Relaxed structures from a DFT study of SF6 adsorbed on a free sheet of graphene

They can include metastable forms and reference structures, such as a clean host or a free molecule. Learned potentials proposed many of the starting structures, and made any amorphous part.

A slab (C50F6S), relaxed in r2SCAN+rVV10 with the first atom held:
57
Lattice="12.2736 0 0 -6.1368 10.6293 0 0 0 21" pbc="T T F"
C 0 0 5.001
C 2.455 0 4.998
C 4.91 0.001 4.996
C 7.364 0.001 4.996
C 9.819 0 4.998
C 0 1.417 5.003
C 2.455 1.418 5
C 4.91 1.418 4.995
C 7.364 1.418 4.995
C 9.819 1.418 5
C -1.227 2.126 5.001
C 1.227 2.126 5.001
C 3.682 2.126 4.996
C 6.137 2.127 4.993
C 8.592 2.126 4.996
C -1.227 3.543 4.998
C 1.228 3.543 4.998
C 3.682 3.544 4.991
C 6.137 3.544 4.986
C 8.592 3.544 4.991
C -2.455 4.252 4.992
C 0 4.252 4.997
C 2.455 4.252 4.992
C 4.91 4.253 4.983
C 7.364 4.253 4.982
C -2.454 5.669 4.988
C 0 5.669 4.994
C 2.455 5.669 4.989
C 4.91 5.67 4.973
C 7.364 5.67 4.972
C -3.682 6.378 4.98
C -1.227 6.378 4.992
C 1.228 6.378 4.992
C 3.682 6.378 4.981
C 6.137 6.378 4.966
C -3.682 7.795 4.983
C -1.227 7.795 4.992
C 1.228 7.795 4.992
C 3.682 7.795 4.984
C 6.137 7.795 4.972
C -4.909 8.504 4.982
C -2.455 8.504 4.991
C 0 8.504 4.994
C 2.455 8.504 4.991
C 4.91 8.504 4.982
C -4.909 9.921 4.995
C -2.455 9.921 4.995
C 0 9.921 4.995
C 2.455 9.921 4.995
C 4.91 9.921 4.995
F 7.292 7.102 7.949
F 6.132 5.2 7.994
F 5.064 7.155 7.957
S 6.166 6.505 8.875
F 5.043 5.909 9.8
F 7.268 5.856 9.792
F 6.201 7.809 9.755

A slab (C50F6S), relaxed in r2SCAN+rVV10 with the first atom held:
57
Lattice="12.2736 0 0 -6.1368 10.6293 0 0 0 21" pbc="T T F"
C 0 0 5.001
C 2.455 0 5.004
C 4.909 -0.001 5.001
C 7.364 -0.001 4.996
C 9.819 0 4.992
C 0 1.417 4.988
C 2.455 1.417 5.001
C 4.91 1.417 5.001
C 7.364 1.417 4.994
C 9.819 1.417 4.982
C -1.227 2.125 4.979
C 1.227 2.125 4.994
C 3.682 2.125 5.001
C 6.137 2.125 4.998
C 8.592 2.125 4.987
C -1.227 3.542 4.982
C 1.227 3.542 4.994
C 3.682 3.542 5
C 6.137 3.542 4.999
C 8.592 3.542 4.99
C -2.454 4.251 4.989
C 0 4.251 4.99
C 2.455 4.251 4.999
C 4.91 4.251 5.001
C 7.364 4.251 4.997
C -2.455 5.668 4.996
C 0 5.668 4.995
C 2.455 5.668 5
C 4.91 5.668 5.002
C 7.364 5.668 5.001
C -3.682 6.377 5.001
C -1.227 6.377 4.997
C 1.227 6.377 4.999
C 3.682 6.377 5.002
C 6.137 6.377 5.004
C -3.682 7.794 5.004
C -1.227 7.794 5
C 1.228 7.794 5
C 3.682 7.794 5.002
C 6.137 7.794 5.006
C -4.909 8.503 5.007
C -2.455 8.503 5.003
C 0 8.503 5
C 2.455 8.503 5
C 4.91 8.503 5.004
C -4.909 9.92 5.006
C -2.455 9.92 5.004
C 0 9.92 4.999
C 2.455 9.92 4.996
C 4.91 9.92 4.999
F 11.102 0.765 7.95
F -0.13 2.734 7.982
F 9.918 2.652 7.982
S 11.055 2.035 8.88
F 9.967 1.337 9.777
F -0.082 1.419 9.776
F -1.265 3.304 9.809
